Relaxed structures: amorphous SiO2/HfO2 with an oxide layer of 50% Ac and 50% Ce

Each slab has the added oxide between SiO2 below and HfO2 above. Learned potentials melted, quenched and relaxed it. DFT then relaxed only its middle, for up to 12 steps.

A slab (Ac4Ce4Hf24O110Si24), relaxed in r2SCAN:
166
Lattice="10.5 0 0 0 10.5 0 0 0 30" pbc="T T F"
O 3.967 4.629 5.233
O 3.258 1.998 5.468
O 1.226 3.705 5.524
O 4.621 7.228 5.566
Si 2.859 3.557 5.828
O 6.643 5.344 5.896
Si 5.016 5.669 5.98
O 6.356 9.007 6.23
O 9.648 1.973 6.297
O 9.304 4.615 6.276
O 8.404 7.239 6.334
O 3.869 9.921 6.285
Si 10.417 3.417 6.507
Si 4.815 8.59 6.5
O 8.76 9.915 6.457
Si 3.644 0.997 6.715
Si 8.084 5.656 6.661
Si 7.81 8.662 6.862
Si 8.967 0.831 7.245
O 5.014 1.647 7.304
O 2.965 3.715 7.439
O 4.716 5.544 7.558
O 7.546 1.38 7.803
O 2.458 1.23 7.857
O 0.539 3.223 8.025
O 4.599 8.04 8.029
O 2.336 6.853 8.213
O 8.011 5.58 8.289
Si 2.073 2.758 8.392
O 9.85 0.458 8.54
Si 6.07 1.26 8.451
Si 3.93 6.607 8.456
O 7.625 8.585 8.496
O 5.637 10.237 8.819
O 10.43 6.488 9.013
O 0.984 8.976 9.105
Si 1.23 7.358 9.291
Si 6.275 8.791 9.36
O 5.998 2.338 9.616
Si 9.002 5.893 9.59
Si 10.482 10.161 9.761
O 2.608 3.051 9.889
O 3.905 5.873 9.878
O 5.869 7.301 9.947
O 9.328 4.428 10.233
O 0.956 0.633 10.61
O 8.549 6.878 10.751
O 1.811 7.073 10.819
O 9.141 9.896 10.778
O 6.539 9.126 11.041
Si 6.22 2.446 11.21
Si 3.186 6.288 11.263
Si 3.145 3.274 11.422
O 6.944 1.03 11.618
Si 5.874 7.474 11.6
O 4.688 2.76 11.72
O 7.328 3.521 11.654
Si 8.963 3.792 11.676
Si 7.76 10.142 11.659
O 9.87 2.417 11.754
Si 0.728 1.551 11.939
O 3.01 4.823 11.936
O 4.268 7.312 11.964
O 2.06 2.418 12.269
O 6.69 6.953 12.839
O 9.317 4.711 12.938
Ac 9.477 7.26 13.017
O 7.896 9.559 13.116
O 0.574 0.524 13.169
O 1.171 6.583 13.771
O 8.853 1.419 14.415
Si 10.269 0.588 14.575
O 9.788 9.57 14.938
Hf 7.604 10.368 15.044
O 7.039 4.304 15.224
Ce 6.351 6.264 15.233
Si 1.943 6.539 15.171
Ac 9.647 4.073 15.343
O 3.603 6.388 15.286
O 8.621 6.497 15.314
O 0.53 1.472 15.713
O 6.067 0.849 15.754
O 6.651 8.648 15.799
O 1.558 5.161 16.046
O 1.469 7.823 16.087
O 3.991 3.096 16.384
Ce 6.283 2.96 17.001
O 5.506 5.396 17.037
O 8.331 10.441 16.966
O 8.532 2.786 17.074
Hf 3.475 5.178 17.067
Ac 9.377 8.202 17.07
O 3.625 9.915 17.209
Hf 5.605 9.906 17.301
Ce 2.542 1.859 17.405
Hf 9.807 1.222 17.6
O 0.748 10.184 17.734
Hf 2.101 8.633 17.863
O 0.625 2.773 18.015
O 3.115 6.727 18.34
O 5.873 1.005 18.445
O 2.998 3.819 18.497
O 0.472 7.366 18.648
O 6.212 8.607 18.684
O 6.289 3.375 19.073
O 9.486 1.445 19.538
O 2.776 1.481 19.543
O 8.912 5.475 19.75
O 9.356 9.011 19.685
O 2.742 8.884 19.767
Ce 10.026 3.669 20.089
O 1.333 5.082 20.313
Hf 6.211 1.658 20.424
Hf 2.833 3.563 20.445
Hf 2.786 6.817 20.439
Hf 9.865 7.204 20.366
O 3.994 5.202 20.616
Hf 6.216 8.934 20.624
Ac 6.426 5.218 20.681
O 4.886 10.47 20.829
Hf 2.81 0.044 20.9
O 7.467 0.044 20.855
Hf 9.553 0.049 20.91
O 1.055 2.687 21.211
O 4.59 2.679 21.204
O 7.834 2.892 21.177
O 7.81 7.64 21.187
O 4.628 7.711 21.178
O 1.054 7.585 21.288
O 0.93 10.287 21.32
O 2.735 1.222 22.826
O 6.232 1.223 22.824
O 9.731 1.221 22.821
O 2.735 6.472 22.824
O 6.228 6.472 22.826
O 9.733 6.471 22.822
O 2.736 3.749 23.017
O 6.23 3.749 23.018
O 9.735 3.747 23.017
O 2.736 8.998 23.018
O 6.231 9 23.016
O 9.733 8.998 23.017
Hf 0.985 2.633 23.305
Hf 4.483 2.631 23.309
Hf 7.982 2.633 23.306
Hf 0.983 7.884 23.303
Hf 4.484 7.881 23.307
Hf 7.982 7.884 23.306
Hf 2.735 5.218 24.408
Hf 6.232 5.218 24.41
Hf 9.735 5.218 24.405
Hf 2.736 10.468 24.409
Hf 6.234 10.469 24.408
Hf 9.734 10.471 24.406
O 0.98 1.264 24.778
O 4.487 1.262 24.784
O 7.985 1.263 24.781
O 0.986 4.07 24.832
O 4.482 4.068 24.839
O 7.983 4.069 24.832
O 0.981 6.512 24.775
O 4.483 6.511 24.782
O 7.985 6.51 24.776
O 0.986 9.323 24.83
O 4.484 9.319 24.835
O 7.982 9.32 24.832

A slab (Ac4Ce4Hf24O110Si24), relaxed in r2SCAN:
166
Lattice="10.5 0 0 0 10.5 0 0 0 30" pbc="T T F"
O 2.502 4.258 5.194
O 5.231 5.897 5.417
O 10.445 3.09 5.613
Si 3.899 4.96 5.844
O 7.493 2.953 6.038
O 7.966 6.501 6.073
Si 1.437 3.488 6.208
O 4.702 3.563 6.172
Si 9.06 3.06 6.553
Si 6.396 6.218 6.561
O 0.376 6.528 6.586
O 3.147 6.063 6.817
O 2.119 2.193 6.872
Si 6.14 3.351 6.921
Si 9.309 6.097 6.956
O 9.16 4.525 7.198
O 5.918 7.503 7.416
O 6.425 4.864 7.498
Si 1.668 5.991 7.507
O 9.197 1.808 7.587
O 1.319 4.409 7.567
O 5.834 2.175 7.99
O 3.481 0.656 8.236
O 5.696 10.062 8.155
Si 2.323 1.757 8.424
O 9.209 6.753 8.405
Si 6.169 8.598 8.576
Si 5.029 0.92 8.655
O 7.749 8.847 8.767
O 0.892 1.212 8.946
O 1.892 6.64 8.987
Si 9.854 1.72 9.069
O 3.006 2.917 9.365
Si 8.923 7.945 9.415
O 10.425 8.543 9.633
O 9.079 0.55 9.874
O 5.515 8.039 9.941
O 9.699 3.065 9.979
Si 1.175 7.57 10.128
O 4.941 1.366 10.269
Si 4.083 2.79 10.571
O 2.374 8.591 10.577
O 5.203 3.969 10.663
O 8.338 7.444 10.864
O 0.629 6.639 11.293
O 7.751 4.225 11.417
Si 8.967 0.448 11.468
Si 9.078 3.318 11.47
O 2.461 0.47 11.732
Ce 4.943 6.973 11.79
O 7.817 9.852 11.835
Si 2.676 9.383 11.945
O 8.545 1.881 12.043
O 3.259 2.834 11.963
Si 6.237 3.944 11.981
O 10.297 0.021 12.229
Si 8.146 8.257 12.238
O 3.193 6.508 12.419
O 4.208 9.139 12.425
O 10.23 3.837 12.48
O 6.053 2.555 12.765
Si 2.691 1.611 12.878
O 5.777 5.149 12.918
Ce 5.685 0.44 12.988
O 6.837 7.825 13.047
O 9.515 8.236 13.119
O 1.566 8.928 13.069
Ce 1.137 6.403 13.419
Si 0.064 9.483 13.447
O 1.271 1.92 13.622
Si 0.581 3.387 13.821
O 3.821 1.105 13.889
O 1.753 4.419 14.053
O 6.61 10.204 14.558
O 9.777 5.828 14.772
O 10.347 9.904 14.94
O 5.082 6.643 15.033
O 10.004 3.247 15.063
O 7.566 4.225 15.155
O 1.617 7.332 15.177
Hf 6.426 8.172 15.17
Ce 5.504 4.545 15.418
Si 9.09 4.602 15.545
O 7.917 7.691 16.158
O 5.242 8.982 16.524
Ac 0.248 1.194 16.58
Ac 10.229 7.599 16.714
O 4.847 2.558 16.75
O 2.126 2.7 16.814
Ac 3.41 7.449 16.928
O 9.175 4.847 17.144
O 5.416 5.295 17.323
O 1.688 9.752 17.263
Si 3.47 2.513 17.608
O 8.505 0.485 17.666
Ac 5.956 0.307 17.779
O 1.465 6.149 17.773
O 3.488 1.134 18.558
O 3.578 3.574 18.938
O 0.303 0.887 19.116
O 7.125 3.538 19.061
O 0.245 3.606 19.113
Hf 8.902 4.698 19.148
O 0.088 8.82 19.089
O 3.602 8.813 19.062
O 3.737 6.092 19.184
O 7.25 9.193 19.193
Hf 2.045 10.127 19.181
Hf 1.82 5.114 19.373
Hf 5.575 5.093 19.381
Hf 9.043 10.178 19.376
O 7.429 6.144 19.46
O 10.178 6.088 19.784
O 5.549 1.316 20.272
Hf 0.322 2.312 20.629
Hf 3.749 2.286 20.618
O 8.77 1.194 20.67
Hf 7.142 2.425 20.735
Hf 3.732 7.612 20.666
Hf 0.297 7.689 20.747
Hf 6.998 7.86 20.661
O 2.111 1.167 20.775
O 1.955 6.482 20.869
O 5.452 6.494 20.861
O 1.954 3.683 21.108
O 5.381 3.769 21.09
O 8.914 3.751 21.081
O 8.937 8.727 21.139
O 1.907 9.007 21.079
O 5.378 8.948 21.203
O 0.172 2.555 22.787
O 3.669 2.555 22.787
O 7.171 2.558 22.786
O 0.172 7.806 22.789
O 3.67 7.806 22.79
O 7.174 7.807 22.789
O 0.177 5.083 22.984
O 3.676 5.082 22.983
O 7.176 5.084 22.981
O 0.175 10.332 22.983
O 3.675 10.332 22.983
O 7.175 10.333 22.98
Hf 1.925 3.967 23.273
Hf 5.426 3.969 23.271
Hf 8.926 3.969 23.271
Hf 1.924 9.218 23.275
Hf 5.425 9.22 23.272
Hf 8.925 9.219 23.273
Hf 0.175 1.304 24.371
Hf 3.676 1.305 24.372
Hf 7.176 1.305 24.37
Hf 0.177 6.554 24.373
Hf 3.677 6.552 24.373
Hf 7.177 6.554 24.373
O 1.922 2.597 24.746
O 5.423 2.599 24.742
O 8.923 2.599 24.742
O 1.922 7.847 24.748
O 5.423 7.848 24.745
O 8.925 7.848 24.746
O 1.926 0.156 24.797
O 5.427 0.157 24.796
O 8.925 0.157 24.797
O 1.928 5.406 24.798
O 5.428 5.407 24.797
O 8.927 5.407 24.797

A slab (Ac4Ce4Hf24O110Si24), relaxed in r2SCAN:
166
Lattice="10.5 0 0 0 10.5 0 0 0 29" pbc="T T F"
O 4.016 4.548 5.026
O 1.372 5.433 5.145
O 9.2 5.596 5.098
O 5.059 8.904 5.107
O 6.581 5.103 5.232
O 3.246 7.139 5.205
O 7.426 7.683 5.271
O 7.062 10.428 5.344
O 5.934 2.507 5.39
O 8.515 2.015 5.493
O 2.529 9.743 5.484
Si 2.9 5.617 5.613
O 0.161 3.307 5.666
Si 5.436 4.038 5.697
Si 7.759 6.128 5.68
O 0.315 0.647 5.796
Si 0.003 4.905 5.819
Si 3.629 8.592 5.777
Si 6.535 8.962 5.773
Si 7.073 1.446 5.923
Si 9.963 1.967 6.196
Si 1.467 10.311 6.569
O 2.956 5.472 7.239
O 5.168 4.098 7.313
O 7.894 6.068 7.291
O 0.84 8.974 7.287
O 10.377 5.223 7.418
O 3.792 8.636 7.413
O 6.391 8.9 7.412
O 7.075 1.338 7.542
O 2.117 0.875 7.643
O 9.82 1.981 7.816
O 5.305 6.587 7.772
Si 4.356 5.309 8.037
O 4.625 1.343 8.121
Si 5.158 8.145 8.154
Si 9.157 5.873 8.271
Si 0.141 8.636 8.738
Si 3.162 1.273 8.822
Si 6.088 1.588 8.807
O 9.642 7.333 8.762
O 9.716 9.97 8.964
Si 9.873 1.071 9.192
O 6.485 3.056 9.406
O 8.628 4.869 9.442
O 2.931 2.728 9.518
O 3.998 5.374 9.581
O 5.101 8.534 9.69
O 1.176 8.275 9.927
O 3.368 0.108 9.955
O 5.998 0.505 10.066
O 0.726 1.226 10.105
O 8.678 1.514 10.203
Si 7.357 4.182 10.203
Si 4.782 9.959 10.422
O 6.365 5.377 10.661
Si 2.772 3.447 10.988
O 1.768 4.719 10.97
Si 4.796 5.349 10.994
Ce 1.312 6.764 11.498
O 7.836 3.536 11.598
O 4.215 3.963 11.607
Si 0.875 1.472 11.737
Si 8.688 2.179 11.712
O 4.43 6.665 11.832
O 4.657 9.448 11.948
O 2.274 2.262 12
O 10.219 2.589 12.062
O 9.853 7.306 12.396
O 0.667 0.22 12.71
Si 4.154 8.063 12.682
O 2.547 7.961 12.819
O 8.178 1.213 12.874
Ac 9.086 9.494 13.415
O 0.739 5.636 13.647
Si 9.849 6.469 13.865
O 5.035 8.063 14.017
O 8.492 5.688 14.111
O 4.147 1.001 14.535
O 4.649 4.556 14.633
O 10.046 7.679 14.973
O 6.557 0.968 15.202
O 9.765 0.198 15.263
Ac 1.753 0.82 15.33
Ce 8.5 2.02 15.254
Hf 4.971 2.643 15.35
Hf 5.248 9.834 15.299
Ac 2.377 5.239 15.364
Ac 6.497 6.059 15.354
O 3.315 9.298 15.71
O 10.341 2.97 15.837
O 6.825 8.624 15.758
O 6.832 3.488 15.904
O 3.04 2.99 15.955
O 1.603 6.989 17.212
Ce 10.131 8.314 17.262
O 8.273 7.042 17.395
O 5.13 7.146 17.435
O 5.003 2.019 17.452
O 1.33 9.789 17.509
O 5.208 9.87 17.47
O 8.473 1.923 17.551
O 1.526 1.891 17.721
O 1.537 4.442 17.656
O 4.969 4.486 17.699
Ce 3.236 8.458 17.681
O 8.469 9.679 17.731
O 8.533 4.421 17.783
Hf 10.274 3.167 17.926
Hf 6.795 8.468 17.891
Hf 6.784 3.239 18.015
Hf 3.231 3.122 18.078
Hf 1.484 5.853 19.142
O 10.259 6.989 19.102
Hf 1.418 0.497 19.217
Hf 5.045 0.6 19.171
Hf 8.538 0.55 19.207
Hf 5.011 5.885 19.176
Hf 8.511 5.879 19.167
O 3.235 6.942 19.33
O 6.74 1.741 19.393
O 10.204 1.757 19.402
O 6.757 7.014 19.411
O 3.333 1.702 19.463
O 3.223 4.456 19.645
O 6.729 4.492 19.631
O 10.317 4.49 19.619
O 3.257 9.734 19.556
O 6.692 9.713 19.623
O 10.255 9.757 19.658
O 1.499 0.374 21.304
O 5.002 0.373 21.301
O 8.498 0.374 21.306
O 1.5 5.622 21.292
O 5.002 5.623 21.291
O 8.5 5.622 21.291
O 1.5 3.093 21.491
O 4.997 3.094 21.492
O 8.498 3.095 21.492
O 1.5 8.348 21.496
O 4.999 8.347 21.495
O 8.5 8.347 21.496
Hf 3.249 4.207 21.775
Hf 6.748 4.209 21.774
Hf 10.25 4.208 21.773
Hf 3.25 9.46 21.786
Hf 6.749 9.461 21.787
Hf 10.25 9.462 21.788
Hf 1.499 1.625 22.886
Hf 4.999 1.622 22.885
Hf 8.498 1.626 22.887
Hf 1.499 6.87 22.878
Hf 4.999 6.87 22.878
Hf 8.499 6.869 22.878
O 3.25 5.574 23.248
O 6.752 5.575 23.248
O 10.249 5.574 23.248
O 3.253 0.326 23.26
O 6.747 0.328 23.262
O 10.25 0.328 23.263
O 3.248 2.768 23.306
O 6.747 2.77 23.304
O 10.249 2.77 23.303
O 3.248 8.014 23.308
O 6.747 8.015 23.307
O 10.249 8.014 23.307

A slab (Ac4Ce4Hf24O110Si24), relaxed in r2SCAN:
166
Lattice="10.5 0 0 0 10.5 0 0 0 30" pbc="T T F"
O 6.726 3.791 5.316
O 4.233 2.712 5.386
O 1.91 1.123 5.775
O 9.252 4.657 5.812
Si 5.255 3.833 6.001
O 4.84 5.424 5.98
O 0.233 6.815 6.129
O 0.331 9.541 6.151
Si 3.357 1.663 6.302
Si 7.985 3.82 6.344
O 4.16 0.255 6.53
O 8.543 8.26 6.604
O 8.288 2.269 6.662
Si 10.364 5.351 6.767
Si 10.164 8.204 6.764
Si 1.011 0.326 6.877
O 1.026 4.237 6.91
O 6.202 9.382 7.004
O 4.175 7.852 7.136
Si 4.406 6.244 7.345
Si 4.647 9.438 7.383
O 10.489 1.35 7.582
O 2.946 2.609 7.583
O 5.408 3.419 7.598
O 7.623 4.59 7.734
O 3.037 5.492 7.736
Si 7.622 9.087 7.657
Si 8.918 1.454 7.9
Si 2.288 4.052 7.911
O 8.337 10.475 7.994
O 1.908 10.267 8.101
O 9.9 5.67 8.299
O 10.433 8.205 8.378
Si 6.268 4.406 8.587
O 5.475 5.844 8.554
O 4.267 9.809 8.924
O 7.386 8.302 9.043
O 8.599 2.178 9.298
Si 10.288 6.881 9.305
Si 2.759 10.103 9.431
O 1.824 3.986 9.481
O 6.685 3.915 10.078
O 1.135 6.458 10.065
O 2.677 1.018 10.165
O 9.203 7.201 10.444
Si 7.648 2.59 10.544
O 2.409 8.932 10.502
Si 7.984 8.257 10.567
Si 1.611 5.045 10.704
O 6.603 1.525 11.028
O 8.461 9.7 11.141
O 6.722 7.852 11.512
O 2.874 5.272 11.635
Si 2.394 1.352 11.708
O 8.751 2.852 11.752
O 0.403 4.545 11.79
O 0.876 1.604 12.085
O 3.553 2.409 12.079
O 8.273 5.333 12.059
Si 2.138 8.974 12.115
Ac 5.953 10.17 12.22
Si 9.373 4.26 12.387
Ac 6.051 5.708 12.501
O 0.601 9.027 12.485
O 2.864 10.444 12.541
Ce 9.681 0.233 12.759
O 3.049 7.905 12.97
Si 4.223 2.621 13.572
O 4.702 4.112 13.665
O 7.881 10.489 13.762
Ac 2.161 4.854 13.878
O 5.099 1.359 13.982
O 9.583 4.126 14.028
O 4.829 9.323 14.384
O 2.844 2.531 14.509
Si 3.828 8.068 14.463
O 0.388 0.382 14.735
O 7.236 5.341 14.719
O 4.494 6.649 14.778
Ce 2.904 0.422 15.105
O 7.582 2.74 15.137
Si 8.313 4.151 15.172
O 2.68 8.579 15.522
O 1.132 6.029 15.591
Ac 6.793 0.697 15.917
Si 10.488 0.191 16.309
O 10.07 9.091 16.491
Ce 6.17 6.083 16.567
O 4.176 0.889 16.667
O 8.72 4.631 16.681
O 7.171 8.031 16.714
Ce 1.061 7.511 16.838
O 1.469 0.676 16.947
O 9.244 1.04 16.867
O 4.853 4.539 17.231
Hf 8.399 8.287 18.286
Hf 3.065 0.764 18.398
O 10.085 6.721 18.447
O 7.316 10.254 18.37
O 7.541 6.226 18.492
O 2.362 6.466 18.495
O 2.049 9.316 18.499
O 7.55 2.843 18.588
O 2.805 2.841 18.651
O 4.91 6.618 18.717
O 10.198 2.909 18.758
Hf 8.797 4.534 18.765
Hf 3.601 4.734 18.828
O 4.539 9.841 18.837
O 9.777 9.809 18.919
Hf 8.889 1.182 18.98
Hf 3.549 8.099 19.28
O 7.324 8.244 20.006
O 2.034 0.932 20.138
Hf 1.135 2.834 20.148
Hf 6.155 10.041 20.111
Hf 0.816 6.399 20.187
Hf 6.338 6.423 20.181
Hf 0.794 9.712 20.225
Hf 6.352 2.845 20.275
O 2.063 4.676 20.281
O 4.863 4.522 20.412
O 7.411 4.641 20.393
O 7.467 1.135 20.518
O 4.931 1.319 20.483
O 10.035 4.788 20.53
O 10.144 1.165 20.659
O 2.143 8.028 20.659
O 10.117 8.046 20.732
O 4.942 8.148 20.742
O 0.775 2.901 22.302
O 6.025 2.904 22.301
O 0.773 6.392 22.303
O 6.024 6.394 22.303
O 0.771 9.892 22.299
O 6.021 9.897 22.298
O 3.498 2.894 22.502
O 8.746 2.896 22.496
O 3.495 6.392 22.503
O 8.745 6.394 22.499
O 3.493 9.89 22.496
O 8.744 9.896 22.49
Hf 4.607 1.142 22.784
Hf 9.859 1.145 22.782
Hf 4.612 4.644 22.79
Hf 9.862 4.645 22.786
Hf 4.607 8.142 22.786
Hf 9.858 8.144 22.782
Hf 2.023 2.891 23.889
Hf 7.273 2.893 23.886
Hf 2.022 6.389 23.891
Hf 7.273 6.394 23.889
Hf 2.02 9.888 23.887
Hf 7.272 9.894 23.882
O 0.725 1.146 24.256
O 3.165 1.136 24.309
O 5.976 1.148 24.255
O 8.417 1.142 24.307
O 0.728 4.644 24.264
O 3.171 4.64 24.315
O 5.979 4.647 24.265
O 8.421 4.643 24.309
O 0.725 8.141 24.258
O 3.166 8.142 24.314
O 5.977 8.149 24.257
O 8.418 8.148 24.308

A slab (Ac4Ce4Hf24O110Si24), relaxed in r2SCAN:
166
Lattice="10.5 0 0 0 10.5 0 0 0 30" pbc="T T F"
O 2.177 1.953 5.179
O 4.917 3.121 5.441
O 10.025 1.533 5.597
O 7.594 2.522 5.694
O 1.139 9.95 5.699
O 7.888 10.375 5.826
Si 1.027 1.058 5.957
Si 3.613 2.255 5.952
O 4.228 0.771 6.126
Si 8.544 1.323 6.242
O 7.317 7.693 6.223
Si 6.32 3.353 6.278
O 6.665 4.953 6.286
O 0.892 7.412 6.438
O 9.104 5.886 6.559
O 3.289 8.769 6.577
Si 1.653 8.799 6.746
O 0.946 4.78 6.78
Si 7.343 9.203 6.826
Si 7.544 6.204 6.866
Si 0.102 6.146 7.088
Si 4.272 9.977 7.096
O 5.803 9.532 7.218
O 3.107 3.1 7.252
O 1.308 1.248 7.563
O 6.145 2.661 7.757
Si 2.081 4.221 7.788
O 8.712 1.345 7.887
O 3.034 5.487 8.143
O 8.376 9.32 8.106
O 1.35 9.315 8.288
O 7.179 6.339 8.445
O 3.615 0.023 8.481
Si 2.012 0.276 8.674
O 10.498 6.438 8.667
Si 8.544 0.18 9.01
O 1.273 3.662 9.083
Si 5.846 3.209 9.282
O 5.163 4.671 9.344
O 7.036 0.416 9.621
Si 3.811 5.574 9.596
O 6.47 8.358 9.839
O 4.744 2.199 9.904
Si 7.2 6.916 9.969
O 3.957 7.067 10.065
O 1.812 0.699 10.213
Si 10.308 6.684 10.216
O 7.171 3.153 10.26
O 9.494 10.414 10.286
O 8.737 6.99 10.506
Si 1.373 4.172 10.614
Si 6.398 9.761 10.564
O 2.865 4.802 10.744
O 0.621 7.819 10.939
O 0.196 5.248 10.973
O 4.913 10.274 10.988
O 6.478 6.224 11.236
Si 4.76 1.395 11.283
O 1.179 2.917 11.615
Si 1.843 1.432 11.705
Ac 2.861 8.451 11.651
Si 7.4 2.618 11.804
Si 8.917 10.469 11.85
O 7.388 9.761 11.861
O 8.642 1.575 12.022
O 3.414 1.64 12.072
O 6.034 1.764 12.198
Si 6.013 6.742 12.72
O 5.143 8.112 12.738
O 1.284 0.483 12.819
O 7.478 3.762 12.891
O 9.595 9.63 13.007
O 1.969 6.99 13.248
O 5.198 5.505 13.365
Ac 10.061 7.159 13.368
O 7.305 7.194 13.66
Ce 6.5 9.46 14.273
Hf 6.194 4.018 14.431
O 4.4 3.203 14.536
Ac 2.851 5.223 14.562
O 8.802 5.334 14.672
O 4.711 10.352 15.039
O 8.084 0.281 15.127
Ac 0.343 0.473 15.129
O 1.179 3.385 15.537
O 6.47 2.307 15.621
O 9.363 7.953 15.634
O 0.756 6.025 15.75
O 9.092 2.531 15.833
Hf 7.736 6.69 15.811
O 6.364 8.258 15.907
Hf 4.384 1.71 16.007
Hf 9.991 4.362 16.02
O 6.191 5.29 15.953
O 2.497 1.278 16.076
Si 7.832 1.556 16.101
O 1.567 9.004 16.118
O 3.747 6.789 16.226
Ce 3.824 8.798 16.824
Hf 0.513 7.564 16.977
O 8.659 5.501 17.222
O 3.71 3.369 17.276
Hf 1.745 2.709 17.472
O 7.644 1.122 17.615
O 4.657 0.458 17.679
O 0.502 1.161 17.755
O 0.297 4.12 17.946
Ce 4.763 5.438 17.968
O 2.117 7.412 18.331
O 5.198 7.693 18.283
O 9.594 7.685 18.413
O 6.375 4.905 18.798
O 2.471 9.979 19.004
Ce 9.067 4.992 19.247
Hf 0.774 0.455 19.61
Hf 4.075 0.74 19.586
Hf 7.742 0.992 19.558
O 2.356 2.074 19.558
O 9.396 10.327 19.602
O 9.049 2.607 19.77
O 5.811 1.839 19.882
Hf 2.549 8.17 20.125
O 7.242 9.389 20.081
Hf 5.869 7.963 20.168
Hf 9.255 8.328 20.225
O 10.458 6.201 20.387
O 4.037 6.592 20.404
O 7.641 6.706 20.399
O 4.346 9.334 20.412
O 0.718 8.972 20.529
O 0.549 3.887 21.348
O 4.049 3.927 21.275
O 7.547 4.019 21.305
O 0.564 1.353 21.503
O 3.925 1.423 21.575
O 7.622 1.475 21.622
Hf 5.797 2.938 21.725
Hf 2.305 2.948 21.751
Hf 9.288 2.948 21.825
O 2.266 7.38 22.161
O 5.768 7.379 22.156
O 9.28 7.376 22.16
Hf 0.538 5.842 22.36
Hf 4.037 5.846 22.358
Hf 7.542 5.843 22.358
O 9.271 9.946 22.841
O 2.271 9.95 22.838
O 5.776 9.952 22.826
O 2.287 4.857 22.857
O 5.788 4.859 22.855
O 9.286 4.853 22.865
Hf 0.516 0.549 23.385
Hf 4.018 0.551 23.375
Hf 7.519 0.551 23.387
O 2.276 1.887 23.54
O 5.775 1.887 23.542
O 9.277 1.883 23.558
Hf 2.273 8.282 23.967
Hf 5.774 8.287 23.962
Hf 9.277 8.279 23.968
O 0.528 7.028 24.105
O 4.027 7.032 24.099
O 7.527 7.034 24.096
O 0.523 9.469 24.687
O 4.029 9.473 24.678
O 7.517 9.472 24.687
